Relaxed crystal structures

MgCdZn2Se4 (I-42m), relaxed in HSEsol:
{"group": "I-42m", "cell": {"a": 5.783, "c": 11.731}, "sites": [["Mg", "2a", 0, 0, 0], ["Cd", "2b", 0, 0, 0.5], ["Zn", "4d", 0, 0.5, 0.25], ["Se", "8i", 0.2449, 0.2449, 0.1341]]}

Mg3Cd4Zn8SnSe16 (P-4m2), relaxed in HSEsol:
{"group": "P-4m2", "cell": {"a": 8.223, "c": 11.893}, "sites": [["Sn", "1a", 0, 0, 0], ["Mg", "1b", 0.5, 0.5, 0], ["Mg", "2g", 0, 0.5, 0.4997], ["Cd", "1d", 0, 0, 0.5], ["Cd", "1c", 0.5, 0.5, 0.5], ["Cd", "2g", 0, 0.5, 0.0001], ["Zn", "8l", 0.255, 0.2526, 0.2549], ["Se", "4j", 0.2645, 0, 0.8511], ["Se", "4k", 0.2545, 0.5, 0.8661], ["Se", "4k", 0.2477, 0.5, 0.37], ["Se", "4j", 0.2558, 0, 0.3671]]}

PbMg3Cd4Zn8Se16 (P-4m2), relaxed in HSEsol:
{"group": "P-4m2", "cell": {"a": 8.235, "c": 11.896}, "sites": [["Pb", "1a", 0, 0, 0], ["Mg", "1b", 0.5, 0.5, 0], ["Mg", "2g", 0, 0.5, 0.4999], ["Cd", "1d", 0, 0, 0.5], ["Cd", "1c", 0.5, 0.5, 0.5], ["Cd", "2g", 0, 0.5, -0.0008], ["Zn", "8l", 0.255, 0.2529, 0.2553], ["Se", "4j", 0.2684, 0, 0.8496], ["Se", "4k", 0.2547, 0.5, 0.8656], ["Se", "4k", 0.2479, 0.5, 0.3705], ["Se", "4j", 0.2555, 0, 0.3671]]}

TlMg3Cd4Zn8Se16 (P-42m), relaxed in HSEsol:
{"group": "P-42m", "cell": {"a": 11.645, "c": 11.856}, "sites": [["Tl", "1a", 0, 0, 0], ["Tl", "1d", 0.5, 0.5, 0], ["Mg", "2e", 0.5, 0, 0], ["Mg", "4n", 0.2505, 0.2505, 0.5008], ["Cd", "1c", 0, 0, 0.5], ["Cd", "1b", 0.5, 0.5, 0.5], ["Cd", "2f", 0.5, 0, 0.5], ["Cd", "4n", 0.2475, 0.2475, -0.0046], ["Zn", "8o", 0.0017, 0.2532, 0.2555], ["Zn", "8o", 0.5023, 0.2476, 0.2522], ["Se", "4n", 0.1361, 0.1361, 0.1495], ["Se", "4n", 0.3728, 0.3728, 0.1371], ["Se", "8o", 0.6226, 0.1211, 0.1352], ["Se", "4n", 0.3731, 0.3731, 0.6346], ["Se", "4n", 0.1278, 0.1278, 0.6334], ["Se", "8o", 0.3755, 0.1294, 0.3694]]}

Mg3Cd4Zn8SnSe16 (Pm), relaxed in HSEsol:
{"group": "Pm", "cell": {"a": 8.15, "b": 8.215, "c": 11.895, "beta": 92.22}, "sites": [["Sn", "1a", 0.0654, 0, 0.0202], ["Mg", "1b", 0.5009, 0.5, 0], ["Mg", "1b", -0.0008, 0.5, 0.4983], ["Mg", "1a", 0.499, 0, 0.5001], ["Cd", "1b", 0.0033, 0.5, 0.997], ["Cd", "1a", 0.5174, 0, 0.9949], ["Cd", "1a", -0.0015, 0, 0.4987], ["Cd", "1b", 0.5077, 0.5, 0.5031], ["Zn", "2c", 0.262, 0.2569, 0.7396], ["Zn", "2c", 0.7256, 0.2525, 0.2537], ["Zn", "2c", 0.2375, 0.2537, 0.2527], ["Zn", "2c", 0.7631, 0.2474, 0.7534], ["Se", "1b", 0.7463, 0.5, 0.3671], ["Se", "1b", 0.2531, 0.5, 0.8626], ["Se", "1b", 0.7418, 0.5, 0.865], ["Se", "1b", 0.2447, 0.5, 0.3699], ["Se", "1a", 0.2871, 0, 0.8362], ["Se", "1a", 0.7354, 0, 0.3649], ["Se", "1a", 0.2474, 0, 0.3647], ["Se", "1a", 0.7867, 0, 0.876], ["Se", "2c", 0.9747, 0.2647, 0.1448], ["Se", "2c", 1.0007, 0.2556, 0.6309], ["Se", "2c", 0.4795, 0.2524, 0.1302], ["Se", "2c", 0.5121, 0.2457, 0.6316]]}

Mg4Cd4Zn7GeSe16 (P-4), relaxed in HSEsol:
{"group": "P-4", "cell": {"a": 8.251, "c": 11.765}, "sites": [["Ge", "1a", 0, 0, 0], ["Zn", "1c", 0.5, 0.5, 0], ["Zn", "2g", 0, 0.5, 0.0003], ["Zn", "1b", 0, 0, 0.5], ["Zn", "1d", 0.5, 0.5, 0.5], ["Zn", "2g", 0, 0.5, 0.5006], ["Mg", "4h", 0.2531, 0.2543, 0.7463], ["Cd", "4h", 0.2542, 0.2522, 0.2533], ["Se", "4h", 0.267, 0.0056, 0.8728], ["Se", "4h", 0.7504, 0.505, 0.8842], ["Se", "4h", 0.2513, 0.5047, 0.3873], ["Se", "4h", 0.75, 0.005, 0.3841]]}

Mg4Cd4Zn7GeSe16 (I-4), relaxed in r2SCAN:
{"group": "I-4", "cell": {"a": 8.309, "c": 23.707}, "sites": [["Ge", "2a", 0, 0, 0], ["Zn", "2b", 0, 0, 0.5], ["Zn", "2c", 0, 0.5, 0.25], ["Zn", "2d", 0, 0.5, 0.75], ["Zn", "4e", 0, 0, 0.2467], ["Zn", "4f", 0, 0.5, 0.0003], ["Mg", "8g", 0.2547, 0.2552, 0.8732], ["Cd", "8g", 0.2558, 0.2541, 0.1268], ["Se", "8g", 0.2675, 0.0062, 0.936], ["Se", "8g", 0.7502, 0.5063, 0.9425], ["Se", "8g", 0.2541, 0.5059, 0.1949], ["Se", "8g", 0.7471, 0.006, 0.1911]]}

Mg4Cd4Zn7GeSe16 (C2), relaxed in r2SCAN:
{"group": "C2", "cell": {"a": 11.774, "b": 23.557, "c": 11.771, "beta": 90}, "sites": [["Ge", "2a", 0, 0.0101, 0], ["Ge", "2b", 0, 0.49, 0.5], ["Zn", "2b", 0, -0.0002, 0.5], ["Zn", "2a", 0, 0.5003, 0], ["Zn", "2a", 0, 0.2464, 0], ["Zn", "2a", 0, 0.7526, 0], ["Zn", "2b", 0, 0.748, 0.5], ["Zn", "2b", 0, 0.2531, 0.5], ["Zn", "4c", 0.2522, 0.25, 0.2504], ["Zn", "4c", 0.2471, 0.25, 0.7499], ["Zn", "4c", 0.2399, 0.0007, 0.7594], ["Zn", "4c", 0.2602, -0.0006, 0.2595], ["Mg", "4c", 0.996, 0.8746, 0.7483], ["Mg", "4c", 0.2557, 0.1272, 1.0032], ["Mg", "4c", 0.5046, 0.8728, 0.2433], ["Mg", "4c", 0.7526, 0.1255, 0.4977], ["Cd", "4c", -0.0042, 0.1268, 0.7444], ["Cd", "4c", 0.2533, 0.8745, 0.0024], ["Cd", "4c", 0.5042, 0.1258, 0.2481], ["Cd", "4c", 0.7542, 0.8731, 0.4975], ["Se", "4c", 0.1173, 0.9394, 0.8769], ["Se", "4c", 0.1507, 0.064, 0.1432], ["Se", "4c", 0.6435, 0.936, 0.3497], ["Se", "4c", 0.6228, 0.0607, 0.6175], ["Se", "4c", 0.1242, 0.9423, 0.3736], ["Se", "4c", 0.6298, 0.0579, 0.1202], ["Se", "4c", 0.6194, 0.9421, 0.8708], ["Se", "4c", 0.1258, 0.0578, 0.6234], ["Se", "4c", 0.8707, 0.1949, 0.618], ["Se", "4c", 0.3767, 0.8047, 0.8761], ["Se", "4c", 0.3769, 0.1941, 0.1228], ["Se", "4c", 0.8826, 0.8064, 0.3714], ["Se", "4c", 0.3694, 0.1922, 0.6226], ["Se", "4c", 0.3786, 0.8101, 0.3708], ["Se", "4c", 0.8723, 0.1898, 0.1234], ["Se", "4c", 0.8753, 0.808, 0.871]]}

Mg4Cd4Zn7GeSe16 (I-4), relaxed in HSEsol:
{"group": "I-4", "cell": {"a": 8.25, "c": 23.528}, "sites": [["Ge", "2a", 0, 0, 0], ["Zn", "2b", 0, 0, 0.5], ["Zn", "2c", 0, 0.5, 0.25], ["Zn", "2d", 0, 0.5, 0.75], ["Zn", "4e", 0, 0, 0.2464], ["Zn", "4f", 0, 0.5, 0.0004], ["Mg", "8g", 0.255, 0.2553, 0.8732], ["Cd", "8g", 0.2561, 0.2543, 0.1267], ["Se", "8g", 0.267, 0.005, 0.936], ["Se", "8g", 0.7501, 0.5054, 0.9425], ["Se", "8g", 0.2543, 0.5048, 0.1949], ["Se", "8g", 0.747, 0.005, 0.1909]]}

Mg4Cd4Zn7GeSe16 (P1), relaxed in HSEsol:
{"group": "P1", "cell": {"a": 8.192, "b": 8.215, "c": 13.271, "alpha": 107.67, "beta": 109.42, "gamma": 90.19}, "sites": [["Ge", "1a", 0.419, 0.3913, 0.2626], ["Zn", "1a", 0.5106, 0.4963, -0.0033], ["Zn", "1a", 0.238, 0.7573, 0.5064], ["Zn", "1a", 0.7416, 0.249, 0.4983], ["Zn", "1a", 0.2384, 0.2501, 0.5], ["Zn", "1a", 0.742, 0.754, 0.5035], ["Zn", "1a", 0.0135, 0.5023, 0.0052], ["Zn", "1a", 0.5107, -0.0101, -0.0067], ["Mg", "1a", 0.1249, 0.1301, 0.7508], ["Mg", "1a", 0.6283, 0.6172, 0.7459], ["Mg", "1a", 0.3822, 0.8765, 0.2533], ["Mg", "1a", 0.8856, 0.3783, 0.251], ["Cd", "1a", 0.0153, 0.0061, 0.0053], ["Cd", "1a", 0.8726, 0.8737, 0.253], ["Cd", "1a", 0.1269, 0.6194, 0.7485], ["Cd", "1a", 0.6245, 0.1279, 0.7493], ["Se", "1a", 0.2029, 0.941, 0.8756], ["Se", "1a", 0.6883, 0.9272, 0.8736], ["Se", "1a", 0.0663, 0.8014, 0.1268], ["Se", "1a", 0.0928, 0.3311, 0.1368], ["Se", "1a", 0.7034, 0.4469, 0.884], ["Se", "1a", 0.1956, 0.4381, 0.8862], ["Se", "1a", 0.5848, 0.2935, 0.1004], ["Se", "1a", 0.55, 0.8034, 0.1137], ["Se", "1a", 0.4289, 0.7102, 0.3937], ["Se", "1a", 0.9291, 0.6867, 0.3868], ["Se", "1a", 0.3099, 0.5553, 0.6153], ["Se", "1a", 0.2972, 0.0639, 0.6183], ["Se", "1a", 0.9296, 0.1959, 0.3818], ["Se", "1a", 0.4275, 0.1889, 0.3845], ["Se", "1a", 0.8093, 0.0608, 0.6164], ["Se", "1a", 0.8014, 0.5544, 0.6136]]}

Mg4Cd4Zn7GeSe16 (P1), relaxed in HSEsol:
{"group": "P1", "cell": {"a": 8.217, "b": 8.2, "c": 13.075, "alpha": 108.06, "beta": 108.37, "gamma": 90.07}, "sites": [["Ge", "1a", 0.961, 0.7958, 0.9216], ["Zn", "1a", 0.4981, 0.493, -0.0012], ["Zn", "1a", 0.2497, 0.7529, 0.4982], ["Zn", "1a", 0.75, 0.2519, 0.5], ["Zn", "1a", 0.2488, 0.2415, 0.4959], ["Zn", "1a", 0.7496, 0.7482, 0.4997], ["Zn", "1a", 0.0049, 0.4788, 0.013], ["Zn", "1a", 0.5031, 0.0073, 0.0087], ["Mg", "1a", 0.1225, 0.1282, 0.751], ["Mg", "1a", 0.6184, 0.6222, 0.7476], ["Mg", "1a", 0.3804, 0.8785, 0.2516], ["Mg", "1a", 0.8827, 0.3764, 0.2465], ["Cd", "1a", 0.3598, 0.377, 0.2468], ["Cd", "1a", 0.8677, 0.8797, 0.2534], ["Cd", "1a", 0.1358, 0.6184, 0.7436], ["Cd", "1a", 0.626, 0.1302, 0.7491], ["Se", "1a", 0.1983, 0.945, 0.8835], ["Se", "1a", 0.6797, 0.9393, 0.8829], ["Se", "1a", 0.0634, 0.7955, 0.1224], ["Se", "1a", 0.0491, 0.2767, 0.1115], ["Se", "1a", 0.6947, 0.449, 0.8871], ["Se", "1a", 0.1897, 0.4391, 0.8863], ["Se", "1a", 0.5636, 0.3123, 0.1214], ["Se", "1a", 0.551, 0.804, 0.115], ["Se", "1a", 0.4423, 0.6981, 0.3839], ["Se", "1a", 0.9419, 0.6874, 0.3845], ["Se", "1a", 0.314, 0.5508, 0.6082], ["Se", "1a", 0.3023, 0.0583, 0.6177], ["Se", "1a", 0.9407, 0.1999, 0.3838], ["Se", "1a", 0.4435, 0.1888, 0.3835], ["Se", "1a", 0.8126, 0.0575, 0.6156], ["Se", "1a", 0.8059, 0.5592, 0.6178]]}
